Relaxed structures: amorphous SiO2/HfO2 with an oxide layer of 50% Sr and 50% Th

Each slab has the added oxide between SiO2 below and HfO2 above. Learned potentials melted, quenched and relaxed it. DFT then relaxed only its middle, for up to 12 steps.

A slab (Hf24O108Si24Sr4Th4), relaxed in r2SCAN:
164
Lattice="10.5 0 0 0 10.5 0 0 0 29" pbc="T T F"
O 7.487 4.775 5.026
O 4.785 4.361 5.136
O 6.222 2.207 5.298
O 2.153 3.563 5.495
O 9.976 4.324 5.46
O 9.567 6.902 5.492
Si 6.265 3.812 5.585
O 1.538 8.068 5.712
O 0.274 1.742 5.785
Si 8.825 5.439 5.789
O 9.984 9.557 5.88
O 6.051 10.086 5.859
O 8.296 1.01 5.952
Si 0.625 3.317 6.03
Si 3.409 4.463 6.019
O 2.889 5.972 6.04
O 4.306 8.141 6.115
Si 10.488 8.053 6.229
Si 6.728 1.001 6.282
Si 9.77 0.587 6.373
Si 2.859 7.511 6.48
Si 5.507 8.925 6.862
O 6.395 3.799 7.205
O 8.242 5.737 7.276
O 6.797 7.999 7.3
O 0.604 3.731 7.584
O 3.838 4.085 7.553
O 6.477 1.127 7.91
O 0.049 7.833 7.881
O 9.853 0.628 7.98
Si 7.15 6.618 8.093
O 2.609 7.785 8.064
Si 5.287 4.387 8.214
O 4.895 9.647 8.18
O 5.663 5.964 8.281
Si 1.258 8.195 8.874
Si 5.542 0.367 9
Si 1.024 3.411 9.126
Si 0.37 0.646 9.236
O 1.461 1.837 9.151
O 1.173 9.764 9.274
O 5.374 3.708 9.641
O 7.733 6.684 9.622
O 4.4 1.22 9.816
O 10.094 3.461 9.873
O 2.082 4.348 9.932
O 7.708 2.639 10.232
O 1.006 7.362 10.21
O 6.28 10.474 10.45
O 9.864 0.924 10.527
Si 9.222 2.428 10.759
Si 6.428 3.432 10.814
Si 7.772 6.169 11.185
Si 5.175 0.941 11.261
O 2.746 8.91 11.43
Si 2.413 4.728 11.52
O 6.748 4.882 11.456
O 9.225 5.622 11.626
O 2.79 6.35 11.739
Si 1.712 7.619 11.658
O 5.744 2.361 11.857
O 7.271 7.375 12.124
O 3.598 3.948 12.212
O 9.343 3.012 12.256
O 1.026 4.543 12.32
O 4.32 0.228 12.403
Si 9.944 4.519 12.619
Sr 9.127 9.324 12.581
Si 2.916 9.915 12.74
O 0.675 7.863 12.816
O 1.717 0.468 12.927
O 7.963 0.743 13.033
Th 5.03 7.584 12.965
O 3.215 8.791 13.861
Th 4.847 3.644 14.178
O 9.668 4.67 14.15
O 5.068 5.88 14.182
O 5.829 8.994 14.275
Si 1.109 0.848 14.47
O 0.438 2.291 14.621
O 6.954 3.489 14.628
O 10.313 10.334 14.603
Th 8.525 1.83 14.677
O 2.355 0.514 15.432
Sr 8.087 5.749 15.423
Sr 1.22 8.493 15.421
O 3.364 3.271 15.633
Sr 1.116 4.381 15.717
O 7.093 0.581 16.027
O 10.41 6.612 16.189
Hf 6.082 9.322 16.19
O 7.109 7.71 16.349
Th 3.247 1.654 17.427
O 8.663 2.604 17.622
O 5.208 0.107 17.676
O 5.346 2.733 17.695
O 1.24 2.856 17.68
O 4.947 8.122 17.692
O 8.227 5.292 17.761
O 1.794 8.019 17.801
O 1.372 0.236 17.91
O 1.802 5.472 17.923
O 5.089 5.558 17.975
O 8.697 0.104 18.062
Hf 6.926 1.47 18.114
Hf 0.03 6.832 18.17
Hf 6.835 6.821 18.27
O 8.716 7.714 18.265
Hf 10.281 1.482 18.373
Hf 3.415 6.777 18.399
O 3.328 3.052 19.305
Hf 1.575 4.091 19.42
Hf 5.151 4.054 19.357
Hf 8.558 4.134 19.369
Hf 1.689 9.447 19.447
Hf 8.693 9.264 19.524
Hf 5.043 9.485 19.451
O 6.929 2.96 19.601
O 6.75 8.304 19.628
O 10.287 2.961 19.743
O 10.334 5.484 19.747
O 0.056 8.282 19.689
O 3.387 0.271 19.789
O 6.749 0.322 19.839
O 3.408 8.209 19.791
O 3.364 5.492 19.948
O 6.869 5.505 19.919
O 10.384 0.257 19.986
O 1.608 4.372 21.561
O 5.111 4.369 21.559
O 8.606 4.371 21.558
O 1.613 9.622 21.565
O 5.106 9.62 21.558
O 8.607 9.62 21.561
O 1.608 1.649 21.757
O 5.106 1.648 21.757
O 8.608 1.647 21.755
O 1.609 6.9 21.755
O 5.109 6.897 21.753
O 8.609 6.899 21.755
Hf 3.357 0.534 22.046
Hf 6.856 0.535 22.043
Hf 10.358 0.536 22.046
Hf 3.358 5.785 22.041
Hf 6.857 5.785 22.042
Hf 10.358 5.787 22.043
Hf 1.608 3.122 23.145
Hf 5.108 3.122 23.146
Hf 8.607 3.123 23.143
Hf 1.61 8.371 23.147
Hf 5.109 8.372 23.143
Hf 8.609 8.372 23.146
O 3.359 4.417 23.517
O 6.858 4.419 23.519
O 10.355 4.419 23.516
O 3.361 9.667 23.523
O 6.855 9.668 23.518
O 10.357 9.668 23.521
O 3.356 1.976 23.572
O 6.858 1.977 23.568
O 10.357 1.977 23.57
O 3.36 7.224 23.568
O 6.859 7.226 23.567
O 10.359 7.226 23.569

A slab (Hf24O108Si24Sr4Th4), relaxed in r2SCAN:
164
Lattice="10.5 0 0 0 10.5 0 0 0 30" pbc="T T F"
O 8.751 1.072 5.486
O 0.899 1.515 5.603
O 9.747 3.645 5.694
O 7.981 8.925 5.764
O 6.188 0.344 5.964
O 3.649 1.097 6.018
O 9.071 6.394 5.97
Si 9.928 2.061 6.074
Si 7.746 10.481 6.203
O 7.373 4.471 6.343
Si 8.949 4.845 6.475
Si 2.13 1.106 6.602
Si 8.864 7.868 6.645
O 10.311 8.581 6.724
Si 5.07 1.144 6.816
O 5.533 2.681 6.983
O 1.906 10.106 7.178
Si 6.373 3.944 7.493
O 9.815 1.931 7.703
O 2.064 2.247 7.735
O 8.029 0.079 7.809
O 5.334 5.141 7.834
Si 0.784 9.171 7.861
O 9.45 4.824 8.032
O 8.181 7.773 8.13
O 4.922 0.519 8.316
O 1.421 7.861 8.547
Si 9.256 0.728 8.642
O 7.304 3.575 8.787
O 10.433 10.126 8.873
O 3.167 4.187 8.983
Si 4.35 5.271 9.103
Si 2.384 2.801 9.198
O 3.718 6.763 9.182
Si 8.561 4.407 9.334
Si 8.081 7.361 9.706
Si 2.511 7.716 9.677
Si 4.782 1.08 9.866
O 3.258 1.681 9.98
O 8.092 5.78 9.991
O 3.119 9.164 9.956
O 1.148 3.116 10.118
O 8.82 0.944 10.164
O 6.64 7.762 10.32
O 5.781 2.163 10.448
O 9.259 3.574 10.481
O 9.363 7.908 10.54
O 5.171 5.436 10.568
O 1.511 7.387 10.976
O 4.988 10.395 11.028
Si 0.095 3.29 11.318
Si 5.754 6.816 11.361
Si 3.857 9.285 11.411
Si 9.533 0.482 11.535
Si 0.085 8.069 11.602
O 4.436 7.777 11.715
O 0.092 9.746 11.707
O 10.472 1.754 11.995
O 0.464 4.342 12.418
O 8.26 0.245 12.499
O 2.78 9.714 12.484
Th 6.292 1.847 12.687
O 7.559 3.36 12.654
O 6.517 6.569 12.745
Sr 2.21 5.961 12.928
O 0.014 7.371 13.035
O 4.075 1.337 13.548
Sr 8.733 5.016 13.629
Th 1.623 0.659 13.714
Si 8.431 10.474 14.175
O 8.115 8.915 14.378
O 10.014 0.139 14.468
O 2.421 2.845 14.594
O 5.107 3.446 14.61
O 3.768 6.957 14.618
O 7.469 1.083 14.783
Si 3.942 2.311 14.827
O 5.204 9.414 14.903
Th 6.358 7.588 15.001
O 1.932 9.604 15.138
O 9.746 3.467 15.286
O 1.776 5.309 15.373
O 6.793 5.314 15.385
Sr 10.359 8.277 15.405
Si 3.081 6.178 15.838
Si 5.627 4.367 15.904
Hf 0.949 3.51 16.051
O 4.244 1.522 16.202
O 4.271 5.163 16.383
Th 3.712 9.513 16.389
O 1.371 1.592 16.544
O 8.391 7.44 16.669
O 2.298 7.291 16.79
Sr 8.434 2.135 17.076
O 6.074 3.369 17.104
O 5.137 7.852 17.075
O 0.291 3.417 18
Hf 4.898 2.051 18.188
O 6.461 0.751 18.265
O 3.343 0.451 18.367
O 3.101 3.033 18.382
O 10.247 5.84 18.359
O 10.143 0.717 18.465
Hf 8.615 7.115 18.545
Hf 1.437 1.744 18.556
O 3.255 5.726 18.653
O 6.725 6.155 18.663
Hf 1.502 6.897 18.709
Hf 4.844 7.066 18.909
O 0.079 8.323 18.891
O 2.956 8.249 19.161
O 8.172 8.871 19.448
O 8.391 3.512 19.465
O 5.198 3.408 19.751
Hf 10.207 4.376 19.852
O 5.271 8.768 19.893
Hf 9.997 9.98 19.927
Hf 6.74 10.228 19.948
Hf 3.222 4.281 20.014
Hf 6.835 4.637 20.031
Hf 3.434 9.919 20.089
O 1.393 3.192 20.243
O 1.502 0.304 20.342
O 1.436 5.82 20.449
O 4.947 0.753 20.504
O 8.583 5.878 20.479
O 8.439 0.661 20.567
O 4.966 5.824 20.561
O 3.229 4.668 22.14
O 6.731 4.67 22.138
O 10.237 4.676 22.143
O 3.231 9.92 22.136
O 6.735 9.919 22.136
O 10.23 9.925 22.138
O 3.232 1.946 22.333
O 6.734 1.946 22.332
O 10.233 1.953 22.329
O 3.232 7.195 22.334
O 6.734 7.196 22.333
O 10.234 7.201 22.332
Hf 1.48 0.835 22.618
Hf 4.982 0.833 22.62
Hf 8.484 0.833 22.622
Hf 1.482 6.083 22.627
Hf 4.982 6.082 22.623
Hf 8.484 6.084 22.622
Hf 3.232 3.417 23.724
Hf 6.733 3.417 23.721
Hf 10.233 3.419 23.724
Hf 3.233 8.669 23.72
Hf 6.734 8.668 23.721
Hf 10.234 8.671 23.722
O 1.481 2.269 24.147
O 4.983 2.269 24.146
O 8.485 2.27 24.149
O 1.483 4.712 24.103
O 4.981 4.71 24.096
O 8.48 4.711 24.093
O 4.983 7.52 24.147
O 8.484 7.52 24.149
O 1.481 9.963 24.091
O 4.982 9.961 24.093
O 8.481 9.962 24.096
O 1.483 7.523 24.15

A slab (Hf24O108Si24Sr4Th4), relaxed in r2SCAN:
164
Lattice="10.5 0 0 0 10.5 0 0 0 30" pbc="T T F"
O 8.5 3.417 5.133
O 6.526 1.433 5.651
Si 7.221 2.867 6.052
O 3.839 0.305 6.221
O 5.876 3.805 6.265
Si 9.366 3.855 6.522
Si 5.399 0.698 6.617
O 0.466 3.497 6.742
O 9.153 5.465 6.674
O 6.089 9.77 6.885
O 1.533 9.385 7.072
Si 2.679 0.043 7.368
O 8.234 2.994 7.404
O 3.312 3.668 7.365
O 7.688 7.738 7.463
O 1.906 1.447 7.6
Si 4.943 3.433 7.576
Si 1.785 3.06 7.667
O 5.182 1.82 7.807
Si 8.811 6.591 7.795
O 10.291 7.312 7.987
Si 6.584 8.789 8.052
Si 1.046 8.331 8.251
O 2.461 7.602 8.694
O 5.242 8.067 8.675
O 3.459 9.999 8.714
O 5.672 4.279 8.755
O 8.081 5.749 8.993
O 7.314 9.8 9.101
O 1.367 3.552 9.163
Si 3.756 8.474 9.246
O 0.505 9.265 9.465
Sr 8.113 1.394 9.563
Si 6.812 4.951 9.708
O 9.894 2.583 10.512
O 7.369 3.683 10.562
Si 0.827 3.169 10.652
O 5.896 5.81 10.752
O 3.187 6.095 10.832
O 3.994 8.623 10.84
Si 0.12 8.74 10.957
O 0.758 7.249 11.1
O 9.026 8.579 11.248
O 4.076 3.78 11.348
O 1.719 2.016 11.514
O 1.027 4.613 11.535
Si 4.494 5.304 11.451
Si 1.761 6.087 11.584
O 0.749 9.871 11.904
O 7.855 1.706 12.137
Si 4.868 9.157 12.111
O 4.888 0.24 12.237
Si 7.505 3.333 12.178
O 6.43 8.583 12.15
Si 1.153 0.81 12.535
Si 8.003 8.617 12.518
Th 4.049 2.213 13.012
O 6.1 3.428 12.956
O 8.555 4.223 12.956
O 4.621 5.877 13.028
O 10.289 1.407 13.191
O 2.088 6.434 13.17
Si 8.703 1.074 13.363
O 4.044 8.436 13.38
O 8.429 9.952 13.367
O 2.363 0.596 13.542
O 8.372 7.379 13.533
Si 3.567 6.907 13.785
Sr 0.126 4.456 14.038
Sr 6.808 5.246 14.441
O 2.339 3.304 14.555
O 8.339 1.473 14.86
O 4.843 1.709 15.02
Si 8.957 7.399 15.107
O 3.602 6.841 15.368
O 10.2 8.361 15.415
O 9.166 5.867 15.523
Sr 3.101 10.058 15.63
O 7.743 8.245 15.882
O 0.692 0.369 16.076
Si 2.282 3.699 16.113
Th 8.989 10.262 16.163
O 1.466 5.106 16.262
O 6.97 3.622 16.352
Hf 5.3 2.511 16.725
O 3.829 3.905 16.671
O 6.256 6.182 16.681
O 1.429 2.673 17.085
Si 0.736 1.243 17.438
O 4.324 0.926 17.489
O 4.877 8.484 17.522
Th 3.991 6.325 17.604
O 6.964 10.319 17.602
Hf 6.972 7.948 17.785
Hf 7.353 4.87 17.884
O 9.663 1.185 17.966
Th 0.279 6.096 17.962
O 8.513 6.633 18.087
O 2.206 7.673 18.265
O 1.693 0.401 18.434
O 9.361 4.32 18.621
O 5.939 3.547 18.665
O 8.927 9.085 18.694
O 2.328 5.007 18.847
Hf 4.919 10.126 18.819
O 6.062 6.208 19.028
Hf 7.957 0.359 19.36
O 6.269 8.736 19.674
O 6.011 0.972 19.884
O 0.416 7.135 20.074
O 3.475 2.105 20.192
O 8.161 2.129 20.222
O 3.476 9.776 20.233
Hf 1.977 0.8 20.31
O 0.744 2.336 20.28
Hf 2.257 8.06 20.267
Hf 2.524 3.867 20.445
Hf 6.08 2.951 20.537
Hf 9.536 3.556 20.48
O 3.916 7.073 20.497
Hf 9.316 8.281 20.562
Hf 5.97 7.085 20.803
O 4.428 4.395 21.047
O 7.597 4.369 21.014
O 7.932 7.033 21.012
O 0.824 9.664 20.988
O 0.709 4.665 21.089
O 8.143 9.922 21.078
O 2.5 3.239 22.661
O 5.997 3.243 22.664
O 9.503 3.247 22.66
O 2.502 8.491 22.652
O 6.001 8.495 22.657
O 9.501 8.497 22.661
O 6.003 0.522 22.85
O 9.503 0.523 22.847
O 2.501 5.765 22.849
O 2.503 0.518 22.855
O 6.002 5.77 22.851
O 9.5 5.774 22.858
Hf 0.748 4.655 23.143
Hf 4.251 4.65 23.142
Hf 7.752 4.657 23.145
Hf 0.751 9.905 23.139
Hf 4.253 9.904 23.139
Hf 7.753 9.906 23.139
Hf 2.502 1.988 24.245
Hf 6.002 1.988 24.245
Hf 9.503 1.99 24.241
Hf 2.502 7.238 24.236
Hf 6.002 7.241 24.24
Hf 9.502 7.244 24.246
O 0.748 3.282 24.617
O 4.247 3.283 24.621
O 7.754 3.282 24.615
O 0.754 8.534 24.612
O 4.251 8.533 24.61
O 7.751 8.535 24.613
O 0.75 0.84 24.668
O 4.255 0.841 24.666
O 7.753 0.84 24.667
O 0.754 6.093 24.669
O 4.252 6.092 24.663
O 7.749 6.094 24.674

A slab (Hf24O108Si24Sr4Th4), relaxed in r2SCAN:
164
Lattice="10.5 0 0 0 10.5 0 0 0 29" pbc="T T F"
O 1.021 2.878 5.088
O 8.848 3.365 5.068
O 9.662 0.844 5.218
O 8.934 8.699 5.215
O 3.728 3.622 5.253
O 1.872 5.429 5.275
O 8.555 5.945 5.298
O 6.349 4.383 5.55
O 5.6 1.878 5.556
Si 10.038 2.383 5.608
Si 2.183 3.877 5.683
Si 7.954 4.515 5.814
O 3.03 7.819 5.902
Si 5.149 3.364 6.002
Si 9.135 7.288 6.017
Si 8.817 10.15 5.95
O 4.617 9.996 6.071
O 7.244 10.468 6.067
Si 1.817 6.752 6.23
O 0.26 7.228 6.194
Si 5.798 0.552 6.447
Si 4.233 8.568 6.737
O 5.679 7.827 6.932
O 10.024 2.492 7.236
O 2.139 3.711 7.304
O 8.171 4.303 7.429
O 8.223 7.359 7.376
O 9.385 9.998 7.451
O 4.959 3.397 7.629
O 2.187 6.271 7.741
O 5.723 0.973 8.029
Si 6.803 7.678 8.101
O 3.081 0.856 8.221
Si 9.48 3.697 8.178
O 1.15 9.013 8.249
O 0.044 4.913 8.28
Si 1.66 4.864 8.337
O 3.749 8.803 8.251
Si 4.42 1.892 8.37
Si 10.202 9.527 8.733
Si 2.555 9.824 8.763
O 6.5 6.28 8.865
O 6.796 8.912 9.133
O 0.008 0.302 9.626
O 9.14 3.304 9.68
O 2.511 4.697 9.761
O 9.254 8.576 9.837
O 4.408 2.257 9.902
Si 6.472 5.951 10.416
Si 7.744 8.748 10.445
O 2.505 9.802 10.389
O 7.114 4.551 10.849
O 4.882 5.917 10.862
Si 3.495 5 11.027
Si 8.488 3.637 11.132
O 7.125 7.327 11.165
Si 4.333 2.144 11.482
O 7.565 10.022 11.451
O 8.137 2.081 11.575
O 4.029 3.685 11.847
Sr 10.261 0.312 11.872
Si 3.002 10.022 11.917
O 5.676 1.479 12.022
O 3.14 1.196 12.06
O 2.721 5.87 12.146
O 4.362 9.197 12.09
Si 7.178 0.963 12.246
O 9.341 4.374 12.213
O 1.887 9.792 13.081
Th 5.098 7.447 13.21
Si 2.577 5.325 13.73
O 7.513 0.817 13.792
O 10.433 1.871 13.894
O 2.042 3.819 13.864
O 9.493 9.426 13.867
O 7.015 8.053 14.188
O 4.12 5.564 14.276
O 1.489 6.356 14.331
Sr 10.108 4.385 14.378
Th 2.139 1.47 14.687
O 4.47 1.383 14.816
O 4.301 8.497 14.807
Si 8.426 8.598 14.775
Hf 9.162 0.966 15.148
Th 1.055 8.424 15.236
O 9.303 7.37 15.374
Sr 4.95 3.687 15.661
O 0.431 0.156 15.778
O 8.492 2.708 15.889
O 7.997 9.768 15.927
Th 5.252 10.191 15.934
O 2.666 2.871 16.297
O 2.86 10.093 16.292
O 1.491 7.349 17.056
Sr 7.774 6.482 17.291
O 6.524 4.278 17.472
O 6.217 8.71 17.6
O 6.669 1.099 17.666
O 9.216 1.052 17.913
O 4.163 1.162 17.95
Hf 8.018 2.94 17.882
O 9.232 4.59 17.857
O 4.009 4.8 17.881
O 9.102 8.332 17.987
Hf 2.862 2.991 18.23
O 3.652 8.217 18.247
Hf 7.867 9.915 18.187
Hf 2.757 10.117 18.318
Hf 2.635 6.357 18.384
O 1.533 4.424 18.568
O 1.659 1.503 18.774
O 1.03 9.664 19.186
O 6.368 6.482 19.288
Hf 5.475 4.697 19.375
Hf 10.402 1.019 19.514
Hf 5.494 1.23 19.519
Hf 10.311 4.837 19.501
Hf 10.285 8.109 19.53
Hf 5.291 8.193 19.462
O 6.666 2.935 19.611
O 1.123 6.601 19.652
O 6.522 9.947 19.764
O 9.495 2.901 19.864
O 4.072 2.965 19.929
O 3.95 6.383 20.008
O 9.125 6.419 20.003
O 9.138 9.936 20.004
O 3.966 10.056 19.992
O 5.144 1.196 21.644
O 10.392 1.193 21.625
O 5.142 4.694 21.644
O 10.392 4.688 21.629
O 5.145 8.19 21.643
O 10.392 8.193 21.627
O 2.616 1.192 21.831
O 7.863 1.189 21.828
O 2.618 4.688 21.834
O 7.863 4.69 21.822
O 2.619 8.193 21.833
O 7.864 8.189 21.819
Hf 3.734 2.94 22.13
Hf 8.981 2.94 22.107
Hf 3.735 6.441 22.127
Hf 8.983 6.439 22.106
Hf 3.733 9.943 22.126
Hf 8.981 9.939 22.105
Hf 1.14 1.189 23.215
Hf 6.399 1.188 23.226
Hf 1.144 4.687 23.216
Hf 6.4 4.689 23.223
Hf 1.143 8.19 23.214
Hf 6.401 8.187 23.221
O 5.105 2.944 23.603
O 7.548 2.941 23.639
O 10.349 2.939 23.581
O 2.29 6.44 23.643
O 5.104 6.441 23.603
O 7.548 6.439 23.637
O 10.351 6.441 23.581
O 2.289 9.94 23.647
O 5.104 9.943 23.598
O 7.547 9.934 23.64
O 10.348 9.945 23.58
O 2.292 2.937 23.651

A slab (Hf24O108Si24Sr4Th4), relaxed in r2SCAN:
164
Lattice="10.5 0 0 0 10.5 0 0 0 30" pbc="T T F"
O 0.058 4.29 5.43
O 0.013 8.662 5.422
O 9.067 2.102 5.538
O 8.322 10.027 5.501
O 1.52 6.485 5.673
O 8.272 7.332 5.696
O 6.614 1.457 5.819
O 2.605 4.09 5.795
O 2.578 8.879 5.762
O 8.034 4.657 5.892
Si 9.26 3.594 6.099
Si 9.034 8.709 6.071
Si 8.101 0.973 6.175
Si 1.323 4.971 6.17
Si 1.286 8.006 6.15
O 4.821 10.1 6.185
O 4.25 2.17 6.279
O 4.728 7.453 6.316
O 4.949 4.838 6.617
Si 3.943 8.838 6.612
Si 5.319 1.043 6.675
Si 3.852 3.66 6.707
Si 8.076 6.075 6.699
Si 5.199 6.271 7.322
O 6.773 6.34 7.583
O 9.481 3.463 7.716
O 9.126 8.83 7.696
O 8.233 0.871 7.797
O 1.112 4.947 7.798
O 9.29 6.03 7.781
O 1.049 8.034 7.763
O 3.565 8.89 8.191
O 5.707 0.946 8.265
O 3.523 3.583 8.267
Si 10.117 4.784 8.42
Si 10.39 8.672 8.698
O 4.507 6.543 8.769
Si 7.152 0.854 9.016
O 1.491 1.993 9.044
O 0.193 10.243 9.052
Si 3.933 7.904 9.405
Si 2.906 2.712 9.548
O 7.346 9.88 9.636
Si 0.623 0.959 9.99
O 10.01 4.643 9.99
O 7.204 2.032 10.072
O 9.908 7.999 10.098
O 5.159 8.512 10.21
O 3.969 1.667 10.282
O 2.731 7.526 10.381
O 10.017 1.974 10.676
O 2.67 3.786 10.786
Si 6.456 9.202 10.782
Sr 6.206 4.041 10.934
O 1.598 0.297 11.086
Si 9.769 3.533 11.159
O 7.509 8.178 11.468
Si 9.162 8.474 11.497
Si 4.683 1.16 11.714
O 5.868 10.436 11.693
O 8.394 3.767 11.917
Si 2.93 7.213 11.99
O 9.375 9.995 11.991
O 0.431 3.887 12.235
Si 2.011 4.258 12.203
O 1.996 5.884 12.292
O 5.45 2.367 12.384
Sr 7.864 1.396 12.488
O 4.392 7.046 12.535
Si 2.111 10.218 12.495
O 2.275 8.586 12.642
O 3.599 0.369 12.653
O 9.765 7.702 12.765
O 2.528 3.519 13.548
O 1.13 0.069 13.683
Sr 10.145 5.742 14.017
Hf 10.015 9.458 14.111
O 8.462 0.149 14.501
Sr 4.508 8.59 14.451
Si 2.04 3.808 15.122
O 2.255 5.421 15.23
O 0.436 3.664 15.398
O 9.938 7.815 15.353
O 5.847 3.448 15.581
O 4.986 6.561 15.85
O 8.533 5.336 15.866
O 4.048 0.136 16.04
O 2.683 8.188 15.958
O 0.084 10.38 16.011
O 2.974 2.945 16.151
Hf 4.937 1.885 16.428
Hf 6.481 5.179 16.351
Hf 8.762 0.531 16.48
Hf 3.173 6.343 16.712
O 8.771 2.476 16.762
O 7.878 9.227 16.787
Hf 9.738 4.154 17.1
Hf 9.056 7.627 17.118
O 6.633 0.938 17.203
Th 2.026 9.841 17.209
O 7.072 6.896 17.471
O 1.267 4.693 17.749
O 4.069 4.948 17.875
O 7.135 4.325 18.019
O 10.476 8.674 18.14
O 1.651 1.625 18.216
O 4.582 2.29 18.316
Hf 2.882 3.395 18.303
O 9.588 5.956 18.391
Th 6.143 9.284 18.358
O 2.312 7.113 18.518
O 3.782 9.358 18.682
O 9.233 0.586 18.751
Th 7.365 2.178 19.122
O 9.593 3.314 19.084
O 8.088 8.286 19.288
Hf 0.217 1.734 19.549
Hf 0.982 5.795 19.523
Th 7.409 6.062 19.58
O 5.404 7.39 19.639
O 6.444 0.226 20.025
O 1.855 3.735 20.124
Hf 3.561 7.917 20.07
Hf 9.785 9.057 20.052
O 0.876 10.375 20.324
O 6.971 3.967 20.459
O 0.145 7.384 20.543
O 2.469 6.405 20.881
O 8.301 1.46 21.449
O 0.367 1.921 21.644
O 3.203 9.324 21.599
O 0.097 5.123 21.698
O 8.289 6.234 21.859
O 8.461 9.065 21.915
O 4.872 5.448 21.976
O 5.777 8.823 22.057
Hf 1.38 3.617 22.221
Hf 6.364 3.93 22.242
Hf 6.806 0.168 22.324
Hf 1.666 0.272 22.256
O 5.669 2.008 22.397
Hf 1.272 6.879 22.478
O 0.814 8.848 22.593
O 2.693 2.168 22.748
Hf 6.944 7.352 23.004
Hf 9.364 1.853 23.167
O 2.308 5.074 23.227
O 7.997 3.348 23.288
Hf 9.152 5.161 23.384
Hf 4.152 8.988 23.46
Hf 9.537 9.132 23.625
O 6.874 5.424 23.691
O 2.855 7.402 23.686
O 8.186 0.31 23.832
O 0.184 0.404 23.777
Hf 4.279 1.759 23.83
O 10.46 3.542 23.81
Hf 4.162 5.661 23.79
O 10.236 6.821 23.87
O 2.957 0.051 23.989
O 5.47 0.069 23.95
O 5.241 7.374 24.223
O 4.609 3.709 24.305
O 8.003 8.11 24.397

A slab (Hf24O108Si24Sr4Th4), relaxed in r2SCAN:
164
Lattice="10.5 0 0 0 10.5 0 0 0 29" pbc="T T F"
O 4.976 3.59 5.094
O 7.311 4.863 5.146
O 5.118 6.359 5.154
O 6.064 8.851 5.206
O 5.819 0.955 5.295
O 8.28 0.032 5.427
O 8.697 2.614 5.4
O 0.345 1.408 5.473
O 3.318 1.573 5.572
Si 5.746 4.946 5.611
Si 4.845 2.131 5.846
O 3.46 8.271 5.809
Si 6.719 10.214 5.831
O 9.864 5.05 5.904
Si 5.002 7.804 5.884
Si 9.296 1.217 5.976
Si 8.514 4.124 5.958
Si 1.825 1.175 6.15
O 1.703 10.051 6.156
O 1.164 7.209 6.361
Si 2.095 8.552 6.636
Si 0.31 5.913 6.935
O 5.679 4.941 7.243
O 1.847 2.175 7.438
O 5.481 2.404 7.356
O 7.958 3.794 7.455
O 5.318 7.782 7.484
O 6.62 9.999 7.468
O 9.252 0.925 7.606
O 1.253 4.799 7.668
Si 6.4 3.652 7.927
O 9.771 6.56 7.961
O 2.117 8.838 8.235
Si 1.799 3.466 8.417
Si 5.643 9.071 8.417
O 8.858 8.914 8.635
O 4.357 10.012 8.735
Si 9.294 10.471 8.9
O 3.069 3.973 9.24
Si 9.635 7.594 9.219
O 0.363 0.129 9.344
O 6.236 3.493 9.51
O 0.757 2.868 9.556
O 2.918 6.587 9.586
Si 2.123 7.988 9.613
O 6.32 8.476 9.76
O 0.569 7.768 9.936
O 8.494 0.527 10.198
Si 0.972 1.374 10.18
O 6.697 5.856 10.177
Si 3.712 10.381 10.222
O 2.563 1.041 10.264
Si 3.04 5.154 10.393
O 8.689 7.185 10.445
Si 5.992 4.535 10.744
Si 7.085 7.337 10.675
O 2.946 8.951 10.66
O 4.49 4.986 11.04
O 4.818 0.127 11.344
O 1.944 5.113 11.544
O 0.089 1.459 11.576
Si 9.092 0.602 11.749
O 6.592 3.83 12.041
Sr 9.072 3.808 12.11
O 6.691 7.618 12.18
O 9.531 9.712 12.357
O 8.086 1.529 12.57
Th 4.624 8.493 12.764
O 0.455 7.134 13.006
Th 5.614 1.815 13.063
O 3.533 1.998 13.311
Hf 1.819 5.889 13.473
O 3.818 6.455 13.49
O 2.934 9.423 13.603
Hf 9.698 8.431 13.953
O 5.78 10.167 13.977
Th 1.821 0.759 14.089
O 0.935 4.219 14.085
O 8.813 4.036 14.403
O 10.355 1.925 14.712
O 7.992 9.137 14.813
Si 10.246 3.526 14.952
O 5.562 7.902 15.069
O 0.448 9.412 15.059
Si 6.443 9.307 15.231
O 5.986 2.275 15.268
O 2.267 6.574 15.479
O 9.705 7.053 15.461
Hf 4.31 6.403 15.65
O 5.469 4.758 15.869
Sr 8.366 1.148 16.001
O 2.359 1.167 16.104
Sr 8.06 5.484 16.263
Si 5.688 3.254 16.523
O 10.242 3.848 16.549
O 6.418 10.034 16.645
Th 0.748 7.735 16.835
O 7.081 3.165 17.433
O 4.461 6.86 17.514
O 4.523 2.992 17.612
O 10.089 0.6 17.706
Hf 1.57 1.098 17.849
O 1.634 5.96 18.02
O 1.81 9.492 18.036
O 9.712 6.353 18.135
O 7.024 6.261 18.327
Hf 0.253 4.425 18.422
O 1.786 2.975 18.59
Sr 5.981 10.043 18.954
O 3.292 0.83 19.191
O 8.751 8.64 19.159
O 8.927 4.214 19.326
Hf 5.238 6.394 19.295
Hf 3.884 2.851 19.473
Hf 7.329 3.034 19.489
Hf 9.555 10.405 19.526
O 8.084 1.135 19.597
O 3.654 4.951 19.642
Hf 8.426 6.742 19.576
O 3.606 7.926 19.741
Hf 2.228 6.35 19.849
O 5.639 1.783 19.919
Hf 2.499 9.59 19.912
O 0.834 0.671 20.087
O 6.116 4.575 20.124
O 6.268 7.906 20.164
O 0.988 8.129 20.176
O 0.877 4.899 20.258
O 4.493 2.905 21.76
O 9.744 2.901 21.76
O 4.495 6.398 21.755
O 9.743 6.403 21.755
O 4.493 9.915 21.753
O 9.742 9.914 21.751
O 7.019 2.9 21.949
O 1.766 9.905 21.949
O 1.768 2.903 21.959
O 1.766 6.401 21.952
O 7.017 6.396 21.956
O 7.015 9.9 21.952
Hf 0.65 1.153 22.244
Hf 5.9 1.151 22.241
Hf 0.652 4.65 22.247
Hf 5.9 4.647 22.246
Hf 5.906 8.149 22.242
Hf 0.653 8.153 22.239
Hf 3.237 2.902 23.346
Hf 8.483 2.898 23.342
Hf 3.238 6.401 23.338
Hf 8.488 6.397 23.341
Hf 3.237 9.905 23.336
Hf 8.488 9.902 23.338
O 9.775 1.15 23.716
O 4.526 1.153 23.715
O 4.528 4.652 23.719
O 9.776 4.652 23.715
O 4.53 8.154 23.708
O 9.78 8.154 23.708
O 2.084 1.15 23.77
O 7.333 1.151 23.767
O 7.336 4.646 23.771
O 2.087 4.654 23.773
O 7.341 8.148 23.767
O 2.091 8.153 23.761
